Relaxed point defects in Mo2Te4SbAs3 (P3m1)

Each is one defect in a periodic cell, named by the atoms that it adds and removes. Nearby atoms may have rearranged, and its site needn't be the most stable one. Unless it was free, the lattice is the bulk crystal's, which may come from another functional.

One interstitial Mo atom (As18Mo13Sb6Te24, charge +4, atomic moments summing to 1.8 μB), loosely relaxed in r2SCAN+rVV10:
61
Lattice="0 0 11.9033 10.8452 6.2615 0 0 12.523 0" pbc="T T T"
Mo 1.806 1.043 0.022
Mo 3.626 4.204 0.023
Mo 1.826 7.289 0.034
Mo 5.428 7.298 0.049
Mo 9.068 7.319 0.041
Mo 0.026 10.452 0.044
Mo 7.228 10.461 0.036
Mo 5.45 13.564 0.025
Mo 7.273 4.199 0.078
Mo 3.632 10.416 0.08
Mo 10.832 10.46 0.076
Mo 9.034 13.575 0.052
Te 0.015 0.008 1.82
Te 1.848 3.121 1.802
Te 5.396 3.119 1.807
Te 0.003 6.292 1.821
Te 3.616 6.261 1.825
Te 7.256 6.291 1.817
Te 1.806 9.357 1.811
Te 5.453 9.376 1.82
Te 9.009 9.404 1.811
Te 7.226 12.526 1.827
Te 3.624 12.566 1.809
Te 9.075 15.663 1.821
Mo 3.603 2.09 3.815
Sb 7.222 4.174 4.949
Sb 3.581 10.404 4.946
Sb 10.81 10.422 4.962
As 1.838 7.249 5.104
As 5.361 7.242 5.135
As 9.083 7.281 5.129
As 0.003 10.488 5.122
As 7.201 10.486 5.108
As 8.954 13.534 5.114
As 5.327 13.607 5.536
As 3.603 4.071 5.561
As 1.879 13.606 5.572
As 3.594 8.261 6.499
As 5.437 11.393 6.547
As 8.952 11.508 6.501
As 9.085 17.765 6.491
As 1.743 5.28 6.563
As 5.466 5.266 6.591
As 10.75 8.344 6.59
As 1.761 11.392 6.583
As 7.298 14.612 6.568
Sb 7.211 8.348 6.69
Sb 10.829 14.59 6.675
Sb 3.622 14.6 7.334
Te 3.633 6.275 10.149
Te 1.792 3.159 10.194
Te 5.468 3.16 10.205
Te 7.25 6.268 10.185
Te 1.833 9.392 10.184
Te 5.42 9.388 10.187
Te 9.047 9.414 10.182
Te 0.008 12.523 10.155
Te 3.629 12.494 10.196
Te 7.249 12.534 10.151
Te 10.837 12.523 10.185
Te 9.053 15.667 10.186

One interstitial Mo atom (As18Mo13Sb6Te24, charge -2), loosely relaxed in r2SCAN+rVV10:
61
Lattice="0 0 11.9033 10.8452 6.2615 0 0 12.523 0" pbc="T T T"
Mo 1.766 1.059 0
Mo 3.602 4.194 0.036
Mo 7.198 4.193 0.037
Mo 1.754 7.295 0.036
Mo 9.006 7.321 0.021
Mo 3.586 10.464 0.039
Mo 10.799 10.455 0.038
Mo 5.394 13.619 0.016
Mo 9.024 13.581 0.015
Mo 10.803 16.721 0.006
Mo 5.352 7.35 0.083
Mo 7.167 10.456 0.085
Te 1.775 3.127 1.787
Te 5.408 3.16 1.817
Te 3.556 6.266 1.827
Te 7.208 6.285 1.817
Te 10.818 6.275 1.794
Te 1.751 9.41 1.787
Te 9.01 9.386 1.821
Te 10.801 12.516 1.824
Te 3.575 12.573 1.786
Te 7.195 12.58 1.802
Te 9.026 15.672 1.791
Te 5.347 9.434 1.857
As 7.252 10.447 4.918
Sb 3.314 10.655 4.869
As 3.647 4.139 5.016
As 5.456 7.289 4.966
Sb 0.089 3.799 5.071
As 1.855 7.25 5.06
As 9.06 13.545 5.09
Sb 7.586 16.783 5.146
As 5.544 13.596 5.151
As 9.362 7.004 5.346
As 1.814 13.195 5.436
As 0.377 10.565 5.522
As 5.381 5.25 6.333
As 3.672 8.348 6.297
As 5.488 11.441 6.307
As 8.998 11.432 6.334
As 1.927 5.202 6.409
Sb 7.345 8.324 6.561
As 7.328 14.488 6.563
Sb 0.053 8.235 6.734
Sb 3.653 14.612 6.712
As 8.582 5.502 7.306
Mo 0.086 12.513 7.327
As 10.647 8.639 7.378
As 2.122 11.2 7.385
Te 5.405 3.18 10.146
Te 10.803 6.276 10.09
Te 10.809 12.504 10.144
Te 9 15.685 10.149
Te 1.769 3.158 10.165
Te 3.584 6.28 10.173
Te 7.146 6.311 10.217
Te 1.769 9.399 10.186
Te 5.379 9.417 10.177
Te 8.956 9.421 10.197
Te 3.585 12.548 10.162
Te 7.191 12.52 10.172

One interstitial Mo atom (As18Mo13Sb6Te24, charge -4, atomic moments summing to 1.9 μB), loosely relaxed in r2SCAN+rVV10:
61
Lattice="0 0 11.9033 10.8452 6.2615 0 0 12.523 0" pbc="T T T"
Mo 7.23 4.176 0.029
Mo 9.281 7.158 0.002
Mo 5.18 7.361 0
Mo 8.97 13.327 -0.001
Te 1.88 3.068 1.649
Te 3.598 12.619 1.648
Te 7.207 6.367 1.678
Te 1.698 9.304 1.665
Te 8.905 9.34 1.667
Te 9.118 15.582 1.674
Te 5.5 3.176 1.831
Te 5.3 9.425 1.792
Te 10.816 12.397 1.794
Te 3.591 6.214 1.871
Te 7.182 12.528 1.873
Te 10.834 18.773 2.043
As 5.426 7.338 4.928
Sb 3.445 10.652 4.943
As 9.071 13.557 4.921
Sb 0.107 3.922 4.954
As 3.614 4.136 5.032
Sb 7.462 4.311 4.999
As 1.8 7.318 4.986
As 7.239 10.429 4.972
As 5.374 13.586 5.013
As 9.268 7.296 5.82
As 0.103 10.635 5.817
As 1.731 13.516 5.771
As 5.367 5.293 6.315
As 3.626 8.336 6.273
As 5.519 11.539 6.34
As 9.026 11.5 6.267
As 7.258 14.518 6.297
As 1.908 5.277 6.358
Sb 7.057 8.433 6.718
Sb 10.823 14.419 6.727
Sb 4.042 14.853 7.01
As 8.976 5.181 7.059
As 10.729 8.731 7.267
As 2.08 11.197 7.256
Mo 1.869 1.084 8.122
Te 10.776 18.743 9.848
Te 3.598 6.225 10.012
Te 7.192 12.526 10.012
Te 5.293 9.421 10.104
Te 10.809 12.391 10.102
Te 5.551 15.726 10.108
Te 1.874 3.057 10.237
Te 1.689 9.283 10.236
Te 8.884 9.339 10.242
Te 3.589 12.62 10.234
Te 7.191 6.351 10.251
Te 9.093 15.574 10.251
Mo 1.527 0.881 11.894
Mo 3.804 4.264 11.892
Mo 1.824 7.038 11.899
Mo 3.554 10.416 11.893
Mo 10.797 10.393 11.895
Mo 7.008 10.585 11.902
Mo 5.599 13.684 11.893
Mo 10.843 16.976 11.901

One interstitial Mo atom (As18Mo13Sb6Te24, charge +1, atomic moments summing to 1 μB), loosely relaxed in r2SCAN+rVV10:
61
Lattice="0 0 11.9033 10.8452 6.2615 0 0 12.523 0" pbc="T T T"
Mo 1.829 1.057 0.003
Mo 3.629 4.206 0.002
Mo 7.253 4.187 0.026
Mo 1.831 7.314 0.012
Mo 9.08 7.302 0.006
Mo 7.25 10.448 0.009
Mo 0.019 10.474 0.005
Mo 5.456 13.563 0.005
Mo 0.027 4.184 0.059
Mo 3.638 10.454 0.059
Te 0.039 0.022 1.796
Te 1.852 3.124 1.806
Te 5.426 3.136 1.763
Te 0.006 6.292 1.8
Te 3.634 6.275 1.794
Te 7.242 6.285 1.765
Te 1.811 9.397 1.798
Te 5.454 9.384 1.802
Te 9.043 9.392 1.798
Te 7.25 12.525 1.795
Te 3.628 12.563 1.807
Te 9.063 15.655 1.766
Sb 7.184 4.152 4.707
Sb 3.593 10.416 5.18
Sb 10.811 10.434 5.178
As 1.846 7.25 5.317
As 9.031 7.279 5.325
As 7.197 10.503 5.341
As 10.814 16.721 5.322
As 1.726 0.999 5.365
As 3.585 4.186 5.374
As 5.356 7.28 5.377
As 5.411 13.542 5.369
As 8.973 13.524 5.37
As 8.879 5.131 6.525
As 5.534 5.127 6.571
As 7.203 14.754 6.566
As 1.841 5.239 6.734
As 3.582 8.266 6.744
As 10.796 8.27 6.724
As 1.711 11.481 6.728
As 5.447 11.51 6.742
As 8.953 11.501 6.753
Sb 3.576 2.068 6.935
Sb -0.001 8.336 6.879
Sb 7.217 8.358 6.897
Mo 7.215 4.169 8.278
Te 0.027 0.015 10.124
Te 3.628 6.267 10.123
Te 7.249 6.272 10.12
Te 7.236 12.531 10.124
Te 5.442 15.663 10.132
Te 9.058 15.665 10.118
Te 1.804 3.154 10.163
Te 0.016 6.247 10.169
Te 1.846 9.42 10.17
Te 5.417 9.413 10.166
Te 9.084 9.409 10.17
Te 3.634 12.507 10.164
Mo 5.422 7.306 11.9
Mo 9.033 13.567 11.9

One interstitial Mo atom (As18Mo13Sb6Te24, charge -1, atomic moments summing to 0.8 μB), loosely relaxed in r2SCAN+rVV10:
61
Lattice="0 0 11.9033 10.8452 6.2615 0 0 12.523 0" pbc="T T T"
Mo 1.76 1.078 -0.001
Mo 3.596 4.206 0.026
Mo 7.193 4.208 0.027
Mo 1.746 7.301 0.032
Mo 8.994 7.332 0.026
Mo 3.579 10.47 0.036
Mo 10.803 10.457 0.042
Mo 5.403 13.62 0.02
Mo 9.008 13.588 0.025
Mo 5.352 7.362 0.089
Mo 7.156 10.475 0.087
Te 1.78 3.136 1.785
Te 5.41 3.173 1.809
Te 3.548 6.279 1.822
Te 7.204 6.286 1.818
Te 10.811 6.283 1.79
Te 1.738 9.415 1.778
Te 9.003 9.398 1.82
Te 10.795 12.521 1.821
Te 3.57 12.583 1.782
Te 7.193 12.585 1.819
Te 9.014 15.689 1.785
Te 5.341 9.447 1.858
Sb 3.359 10.557 4.811
As 7.276 10.417 4.924
As 3.661 4.115 5.017
As 5.455 7.275 4.958
As 9.09 13.584 5.04
Sb 0.1 3.831 5.063
As 1.833 7.2 5.051
As 5.541 13.587 5.106
Sb 7.571 16.772 5.137
As 9.329 7.059 5.462
As 0.446 10.516 5.581
As 1.935 13.122 5.566
As 5.396 5.245 6.331
As 3.652 8.301 6.278
As 5.48 11.426 6.267
As 9.017 11.481 6.295
As 1.946 5.174 6.425
As 7.337 14.482 6.511
Sb 7.254 8.36 6.627
Sb 0.064 8.186 6.759
Sb 3.746 14.634 6.756
As 8.604 5.435 7.338
As 10.413 8.628 7.255
Mo 0.1 12.474 7.33
As 2.232 11.24 7.353
Te 5.405 3.182 10.146
Te 10.795 6.292 10.112
Te 8.986 15.678 10.145
Te 1.768 3.172 10.156
Te 3.583 6.302 10.171
Te 7.14 6.332 10.213
Te 1.766 9.399 10.178
Te 5.372 9.426 10.179
Te 8.945 9.439 10.212
Te 7.192 12.531 10.168
Te 10.792 12.508 10.154
Te 3.583 12.565 10.172
Mo 10.794 16.727 11.898

One interstitial Mo atom (As18Mo13Sb6Te24, charge -3, atomic moments summing to 0.9 μB), loosely relaxed in r2SCAN+rVV10:
61
Lattice="0 0 11.9033 10.8452 6.2615 0 0 12.523 0" pbc="T T T"
Mo 1.553 0.921 0.011
Mo 1.803 7.071 0.003
Mo 9.238 7.208 0.008
Mo 3.557 10.404 0
Mo 10.797 10.392 0.006
Mo 7.019 10.548 0.007
Mo 0.015 10.633 0.004
Mo 7.238 16.696 0.02
Te 1.873 3.088 1.678
Te 7.208 6.345 1.695
Te 1.724 9.301 1.7
Te 8.914 9.356 1.699
Te 3.602 12.601 1.666
Te 9.101 15.583 1.694
Te 5.486 3.166 1.816
Te 3.613 6.228 1.834
Te 5.312 9.425 1.807
Te 10.816 12.413 1.802
Te 7.199 12.533 1.841
Te 10.826 18.764 2.006
As 5.415 7.327 4.947
As 9.057 13.552 4.944
Sb 0.106 3.944 4.97
Sb 7.418 4.288 5.017
As 1.812 7.309 5.015
As 7.237 10.448 5.003
Sb 3.469 10.643 4.956
As 5.383 13.571 5.039
As 3.602 4.153 5.054
As 9.252 7.282 5.686
As 0.082 10.632 5.682
As 1.784 13.552 5.77
As 3.633 8.34 6.302
As 9.034 11.504 6.302
As 7.257 14.505 6.335
As 1.898 5.276 6.397
As 5.351 5.297 6.352
As 5.514 11.534 6.383
Sb 7.085 8.414 6.698
Sb 10.822 14.46 6.709
Sb 4.001 2.311 6.996
As 9.003 5.198 6.977
As 10.699 8.665 7.2
As 2.01 11.207 7.186
Mo 1.841 1.067 8.127
Te 10.803 18.752 9.919
Te 3.605 6.237 10.05
Te 7.195 12.516 10.045
Te 5.306 9.431 10.098
Te 10.822 12.392 10.103
Te 5.532 15.714 10.107
Te 1.85 3.075 10.209
Te 7.206 6.337 10.233
Te 1.723 9.283 10.215
Te 8.9 9.364 10.227
Te 3.574 12.598 10.222
Te 9.086 15.584 10.229
Mo 3.783 4.244 11.888
Mo 5.238 7.384 11.899
Mo 9.006 13.36 11.895
Mo 5.571 13.672 11.889

One interstitial Mo atom (As18Mo13Sb6Te24, charge -5, atomic moments summing to 0.6 μB), loosely relaxed in r2SCAN+rVV10:
61
Lattice="0 0 11.9033 10.8452 6.2615 0 0 12.523 0" pbc="T T T"
Mo 7.229 4.189 0.042
Mo 1.799 7.032 0
Mo 9.339 7.21 0.015
Mo 5.182 7.386 0.003
Mo 6.981 10.589 0.005
Mo 0.129 10.751 0.009
Te 1.84 3.001 1.625
Te 7.221 6.394 1.666
Te 1.723 9.282 1.692
Te 8.877 9.354 1.676
Te 3.62 12.606 1.665
Te 9.151 15.621 1.667
Te 5.475 3.17 1.828
Te 5.274 9.441 1.802
Te 10.808 12.378 1.796
Te 3.588 6.218 1.865
Te 7.199 12.547 1.867
Te 10.838 18.764 2.095
As 5.428 7.327 4.914
As 7.232 10.434 4.929
Sb 3.446 10.687 4.942
As 9.062 13.572 4.909
Sb 0.138 3.907 4.951
Sb 7.454 4.309 5.026
As 1.797 7.317 4.96
As 5.34 13.618 5.046
As 3.62 4.093 5.058
As 1.577 13.42 5.72
As 9.306 7.315 5.793
As 0.122 10.66 5.791
As 3.622 8.338 6.24
As 9.025 11.495 6.224
As 1.913 5.29 6.349
As 5.356 5.293 6.328
As 5.535 11.536 6.329
As 7.254 14.513 6.316
Sb 7.047 8.46 6.686
Sb 10.829 14.406 6.707
As 8.999 5.206 7.042
Sb 4.036 2.334 7.079
As 10.757 8.731 7.289
As 2.08 11.226 7.266
Mo 1.888 1.1 8.13
Te 10.768 6.218 9.811
Te 3.589 6.221 10.028
Te 7.206 12.535 10.019
Te 5.531 3.21 10.132
Te 5.273 9.435 10.099
Te 10.801 12.383 10.097
Te 1.712 9.262 10.215
Te 8.846 9.348 10.237
Te 3.625 12.598 10.195
Te 1.856 2.997 10.266
Te 7.211 6.377 10.283
Te 9.137 15.62 10.278
Mo 3.77 4.264 11.902
Mo 3.532 10.424 11.895
Mo 10.75 10.385 11.89
Mo 1.511 13.235 11.897
Mo 8.998 13.352 11.902
Mo 5.607 13.675 11.892

One interstitial Sb atom (As18Mo12Sb7Te24, charge +1), loosely relaxed in r2SCAN+rVV10:
61
Lattice="0 0 11.9033 10.8452 6.2615 0 0 12.523 0" pbc="T T T"
Mo 3.655 4.18 0.048
Mo 1.862 7.242 0.03
Mo 5.427 7.281 0.032
Mo 9.125 7.307 0.03
Mo 1.828 13.522 0.035
Mo 0.024 4.158 0.06
Mo 7.274 10.267 0.141
Mo 0.031 10.433 0.105
Mo 3.659 10.398 0.078
Mo 5.413 13.538 0.112
Mo 9.133 13.568 0.136
Mo 7.28 16.657 0.085
Te 1.847 3.105 1.809
Te 0.097 6.215 1.847
Te 3.654 6.232 1.838
Te 7.284 6.292 1.758
Te 1.839 9.325 1.819
Te 0.039 12.526 1.842
Te 3.586 12.476 1.829
Te 5.431 15.65 1.838
Te 5.421 9.305 1.877
Te 9.125 9.331 1.883
Te 7.263 12.448 1.86
Te 9.078 15.66 1.892
As 5.157 13.499 4.658
As 9.179 13.497 4.709
Sb 7.075 4.652 4.787
Sb 3.502 10.374 4.983
As 10.802 16.84 5.076
As 7.189 10.471 5.219
As 1.674 1.122 5.264
Sb 0.007 4.246 5.429
As 3.586 4.319 5.443
As 9.068 7.44 5.429
As 7.171 14.656 5.423
As 1.899 7.276 5.454
As 5.311 7.374 5.59
As 5.403 11.71 6.339
As 9.018 5.223 6.506
As 1.687 11.535 6.527
As 8.753 11.865 6.519
Sb 10.635 14.692 6.626
Sb 3.747 14.524 6.719
As 5.427 5.219 6.807
As 0.018 2.049 6.872
As 1.878 5.305 6.934
As 3.522 8.485 6.859
Sb 7.228 8.512 7.016
Sb 7.141 13.87 7.926
Te 3.659 6.23 10.15
Te 1.844 3.108 10.197
Te 0.012 6.244 10.189
Te 7.284 6.221 10.201
Te 1.826 9.373 10.217
Te 5.444 9.366 10.201
Te 9.087 9.376 10.189
Te 0.034 12.464 10.168
Te 3.665 12.477 10.191
Te 5.483 15.613 10.217
Te 9.092 15.635 10.237
Te 7.288 12.397 10.431

One interstitial Sb atom (As18Mo12Sb7Te24, charge +3), relaxed in r2SCAN+rVV10:
61
Lattice="0 0 11.9033 10.8452 6.2615 0 0 12.523 0" pbc="T T T"
Mo 1.808 7.314 0.043
Mo 7.241 10.427 0.048
Mo 0.014 4.187 0.069
Mo 3.574 4.227 0.07
Mo 7.234 4.176 0.146
Mo 5.368 7.327 0.067
Mo 9.113 7.329 0.08
Mo 3.634 10.439 0.068
Mo 0.059 10.485 0.075
Mo 5.449 13.502 0.072
Mo 9.03 13.508 0.065
Mo 1.838 13.583 0.07
Te 1.806 3.143 1.85
Te 5.366 3.098 1.818
Te 0.015 6.266 1.841
Te 7.234 6.327 1.829
Te 1.834 9.386 1.841
Te 5.433 9.402 1.843
Te 9.05 9.414 1.846
Te 3.626 12.511 1.85
Te 9.098 15.623 1.827
Te 3.585 6.286 1.857
Te 0.044 12.543 1.868
Te 7.24 12.484 1.859
Sb 7.19 4.15 4.394
As 9.066 7.443 5.124
As 3.429 4.165 5.194
As 0.136 10.396 5.154
Sb 3.622 10.403 5.25
Sb 10.824 10.473 5.242
As 5.316 13.419 5.181
As 1.73 1.001 5.318
As 5.328 7.443 5.256
As 9.108 13.434 5.259
As 1.882 7.26 5.488
As 7.227 10.529 5.458
As 5.443 5.176 6.131
As 8.993 5.199 6.069
As 7.195 14.649 6.14
As 10.788 8.244 6.686
As 1.691 11.497 6.706
Sb 3.617 2.089 6.819
As 1.888 5.194 6.811
As 5.449 11.564 6.794
As 8.99 11.551 6.834
As 3.656 8.279 6.851
Sb 7.254 8.285 6.864
Sb 10.793 14.662 6.892
Sb 7.242 4.194 8.059
Te 0.04 0.023 10.186
Te 1.803 3.141 10.199
Te 0.003 6.254 10.189
Te 3.599 6.271 10.167
Te 1.83 9.41 10.197
Te 5.423 9.397 10.191
Te 9.066 9.398 10.201
Te 3.625 12.512 10.199
Te 7.228 12.5 10.17
Te 7.247 6.28 10.308
Te 5.411 15.644 10.288
Te 9.061 15.658 10.303

One interstitial Sb atom (As18Mo12Sb7Te24, charge -1), loosely relaxed in r2SCAN+rVV10:
61
Lattice="0 0 11.9033 10.8452 6.2615 0 0 12.523 0" pbc="T T T"
Mo 3.575 4.194 0.135
Mo 5.407 7.204 0.076
Mo 1.878 7.304 0.063
Mo 3.574 10.416 0.119
Mo 10.841 10.359 0.143
Mo 7.254 10.455 0.129
Mo 5.433 13.462 0.086
Mo 8.96 13.57 0.06
Mo 7.268 16.679 0.121
Mo 8.903 7.339 0.221
Mo 0.003 10.199 0.197
Mo 1.921 13.593 0.217
Te 5.431 9.329 1.822
Te 10.838 12.561 1.771
Te 5.406 15.594 1.829
Te 7.139 6.199 1.925
Te 3.608 6.253 1.893
Te 1.855 9.3 1.939
Te 3.687 12.457 1.926
Te 7.235 12.512 1.897
Te 8.991 15.559 1.934
Te 10.833 18.709 1.87
Te 1.824 3.15 1.958
Te 9.005 9.418 1.954
As 8.885 7.174 4.79
Sb 10.82 10.791 4.759
As 1.937 13.436 4.797
Sb 3.71 10.327 5.035
Sb 7.169 16.607 4.988
As 3.621 4.277 5.185
As 7.225 10.542 5.24
As 10.838 16.721 5.243
As 5.314 7.273 5.305
As 5.506 13.544 5.297
As 1.864 7.351 5.398
As 8.975 13.583 5.433
As 10.84 8.348 5.7
As 9.036 5.35 6.468
As 1.808 11.601 6.467
Sb 3.475 2.072 6.64
As 1.808 5.186 6.569
As 5.399 5.196 6.612
As 9.052 11.433 6.634
As 5.462 11.495 6.648
Sb 7.351 8.311 6.655
As 7.182 14.62 6.743
As 3.655 8.327 6.773
Sb 0.004 8.426 6.939
Te 10.839 7.275 8.117
Te 3.613 6.2 10.183
Te 7.273 6.23 10.235
Te 1.804 9.38 10.217
Te 3.566 12.492 10.24
Te 7.216 12.465 10.183
Te 9.035 15.653 10.218
Te 1.815 3.092 10.28
Te 5.427 9.362 10.277
Te 9.017 9.35 10.278
Te 10.838 12.468 10.268
Te 5.407 15.623 10.29
Sb 10.83 18.688 10.609

One interstitial Sb atom (As18Mo12Sb7Te24, charge -3), loosely relaxed in r2SCAN+rVV10:
61
Lattice="0 0 11.9033 10.8452 6.2615 0 0 12.523 0" pbc="T T T"
Mo 3.683 4.318 0.002
Mo 3.56 10.417 0.005
Mo 7.195 16.673 0
Te 7.145 12.501 1.509
Te 1.831 3.196 1.711
Te 7.275 6.298 1.712
Te 1.747 9.38 1.733
Te 5.457 9.442 1.719
Te 10.834 12.548 1.722
Te 3.661 12.558 1.727
Te 9.021 15.648 1.734
Te 5.393 3.252 1.842
Te 3.62 6.366 1.784
Te 9.121 9.374 1.81
Te 0.042 12.528 1.771
Sb 8.439 13.135 4.292
Sb 3.551 10.407 4.657
As 7.274 10.778 4.733
As 10.73 16.744 4.911
As 1.811 1.159 4.992
As 5.63 13.695 5.149
As 1.713 7.261 5.217
As 5.505 7.408 5.216
As 9.002 7.3 5.311
Sb 7.137 16.587 5.254
As 3.462 4.337 5.379
Sb 10.646 10.443 5.366
As 1.731 11.527 6.178
As 5.399 11.498 6.201
As 3.579 8.401 6.387
As 9.151 17.722 6.53
As 0.117 1.855 6.605
As 5.312 5.401 6.655
Sb 3.501 2.121 6.807
As 1.717 5.366 6.794
Sb 0.22 8.724 6.834
As 8.396 10.66 6.877
As 8.936 13.403 6.894
Sb 7.28 8.165 7.104
As 6.81 14.67 7.09
Te 5.379 3.302 10.046
Te 9.154 9.347 10.028
Te 3.633 6.351 10.092
Te 1.785 9.412 10.13
Te 5.411 9.441 10.113
Te 0.062 12.528 10.088
Te 3.636 12.529 10.131
Te 10.833 12.541 10.071
Te 9.002 15.683 10.085
Te 1.854 3.181 10.177
Te 7.275 6.272 10.199
Te 7.141 12.509 10.186
Mo 7.385 10.249 11.831
Mo 9.072 13.609 11.83
Mo 5.318 13.855 11.848
Mo 1.799 7.312 11.857
Mo 9.166 7.349 11.879
Mo 5.411 7.361 11.881
Mo 10.819 10.47 11.872
Mo 1.823 13.567 11.89
Mo 10.815 16.726 11.869

One interstitial Sb atom (As18Mo12Sb7Te24, charge +2, atomic moments summing to 0.6 μB), relaxed in r2SCAN+rVV10:
61
Lattice="0 0 11.9033 10.8452 6.2615 0 0 12.523 0" pbc="T T T"
Mo 1.792 7.305 0.046
Mo 7.225 10.422 0.05
Mo 1.815 1.047 0.078
Mo 3.55 4.205 0.1
Mo 5.36 7.326 0.079
Mo 9.078 7.32 0.078
Mo 3.615 10.428 0.07
Mo 10.839 10.437 0.071
Mo 0.034 10.462 0.072
Mo 5.415 13.493 0.102
Mo 9.026 13.499 0.079
Mo 7.213 4.164 0.158
Te 0.009 6.252 1.847
Te 7.216 6.319 1.837
Te 1.817 9.375 1.839
Te 5.421 9.403 1.847
Te 9.029 9.409 1.842
Te 9.083 15.613 1.834
Te 1.776 3.125 1.865
Te 5.352 3.09 1.851
Te 3.572 6.283 1.866
Te 0.016 12.528 1.861
Te 3.595 12.494 1.865
Te 7.23 12.475 1.868
Sb 7.25 4.187 4.424
As 9.111 7.487 5.046
As 0.194 10.41 5.086
As 3.468 4.186 5.2
As 5.328 7.499 5.197
As 5.349 13.437 5.192
As 9.159 13.407 5.216
As 1.776 1.027 5.33
Sb 0.002 4.21 5.264
Sb 3.632 10.424 5.277
As 1.903 7.27 5.491
As 7.247 10.544 5.457
As 5.471 5.234 6.118
As 9.074 5.249 6.068
As 7.255 14.645 6.123
As 10.806 8.232 6.677
As 1.689 11.522 6.704
Sb 3.668 2.119 6.838
As 1.919 5.208 6.817
As 3.686 8.288 6.846
Sb 7.285 8.267 6.805
As 5.479 11.58 6.803
As 9.013 11.564 6.833
Sb 10.798 14.7 6.846
Sb 7.17 16.661 8.021
Te 0.012 0.009 10.193
Te 1.788 3.129 10.208
Te 3.593 6.252 10.189
Te 1.814 9.397 10.194
Te 5.41 9.388 10.193
Te 9.045 9.391 10.197
Te 3.606 12.506 10.207
Te 7.21 12.507 10.191
Te 10.833 12.508 10.191
Te 7.209 6.26 10.301
Te 5.375 15.623 10.326
Te 9.026 15.632 10.301

One interstitial Sb atom (As18Mo12Sb7Te24, charge -2, atomic moments summing to 1 μB), loosely relaxed in r2SCAN+rVV10:
61
Lattice="0 0 11.9033 10.8452 6.2615 0 0 12.523 0" pbc="T T T"
Te 7.169 12.514 1.546
Te 1.809 3.181 1.731
Te 0.003 6.29 1.718
Te 7.248 6.291 1.73
Te 1.767 9.392 1.725
Te 5.463 9.423 1.709
Te 0.04 12.531 1.748
Te 3.628 12.576 1.731
Te 9.034 15.66 1.729
Te 5.377 3.228 1.793
Te 3.616 6.352 1.761
Te 9.1 9.365 1.762
Sb 8.478 13.144 4.346
Sb 3.558 10.407 4.685
As 7.302 10.783 4.755
As 10.736 16.746 4.912
As 1.808 1.171 4.994
As 1.716 7.264 5.239
As 5.506 7.409 5.229
As 5.65 13.69 5.152
As 9.004 7.312 5.322
Sb 7.133 16.583 5.261
As 3.465 4.345 5.383
Sb 10.642 10.451 5.399
As 1.729 11.537 6.182
As 5.419 11.493 6.212
As 3.582 8.401 6.408
As 9.152 17.725 6.526
As 0.122 1.851 6.621
As 5.314 5.404 6.663
Sb 3.515 2.12 6.792
As 1.726 5.366 6.808
Sb 0.234 8.743 6.846
As 8.402 10.669 6.906
As 8.942 13.412 6.96
Sb 7.274 8.164 7.108
As 6.794 14.678 7.099
Te 1.829 3.184 10.127
Te 5.374 3.277 10.076
Te 3.621 6.335 10.08
Te 9.142 9.347 10.054
Te 1.816 9.428 10.121
Te 5.402 9.434 10.095
Te 0.044 12.524 10.082
Te 3.615 12.529 10.094
Te 10.842 12.538 10.074
Te 9.006 15.689 10.087
Te 7.257 6.252 10.152
Te 7.169 12.525 10.152
Mo 1.806 7.323 11.846
Mo 7.345 10.311 11.818
Mo 9.071 13.608 11.833
Mo 5.333 13.767 11.836
Mo 1.816 1.074 11.864
Mo 0.001 4.205 11.869
Mo 7.208 4.173 11.901
Mo 3.613 4.289 11.89
Mo 5.426 7.339 11.859
Mo 9.109 7.3 11.867
Mo 3.585 10.45 11.902
Mo 10.829 16.721 11.858

One interstitial As atom (As19Mo12Sb6Te24, charge +1), loosely relaxed in r2SCAN+rVV10:
61
Lattice="0 0 11.9033 10.8452 6.2615 0 0 12.523 0" pbc="T T T"
As 3.625 2.092 0.032
Mo 3.621 4.497 0.01
Mo 1.847 7.325 0.005
Mo 5.398 7.333 0.004
Mo 9.055 7.27 0.008
Mo 3.628 10.368 0.039
Mo 7.274 10.452 0.007
Mo 10.792 10.48 0.038
Mo 1.541 13.411 0.019
Mo 5.705 13.408 0.011
Mo 9.052 13.529 0.005
Mo 7.295 16.733 0.032
Mo 10.824 16.731 0.009
Te 1.712 3.197 1.811
Te 0.026 6.304 1.794
Te 7.218 6.297 1.785
Te 1.774 9.392 1.788
Te 5.474 9.39 1.793
Te 9.024 9.359 1.79
Te 3.626 12.406 1.813
Te 9.065 15.623 1.785
Te 5.529 15.714 1.809
Te 10.745 6.205 1.893
Te 3.622 6.396 1.88
Te 7.354 12.456 1.879
Sb 7.207 4.164 5.038
Sb 3.606 10.429 4.99
Sb 10.835 10.429 4.988
As 3.616 4.214 5.206
As 1.83 7.28 5.196
As 5.377 7.263 5.23
As 9.058 7.275 5.193
As 7.221 10.468 5.194
As 1.761 13.538 5.187
As 5.454 13.546 5.198
As 8.981 13.545 5.225
As 10.831 16.73 5.195
As 1.837 5.232 6.549
As 10.839 8.296 6.544
As 1.762 11.498 6.547
As 5.454 11.498 6.547
As 5.366 5.228 6.601
As 9.077 5.239 6.562
As 3.601 8.304 6.559
As 8.994 11.487 6.558
As 7.21 14.551 6.591
Sb 7.23 8.347 6.768
Sb 3.602 14.6 6.758
Sb 10.842 14.609 6.768
Te 10.754 6.208 10.04
Te 3.62 6.387 10.039
Te 7.344 12.458 10.043
Te 0.024 6.274 10.145
Te 5.448 9.407 10.147
Te 1.698 3.193 10.158
Te 7.222 6.272 10.152
Te 1.798 9.41 10.154
Te 9.049 9.373 10.151
Te 3.616 12.395 10.157
Te 9.045 15.638 10.153
Te 5.537 15.717 10.151
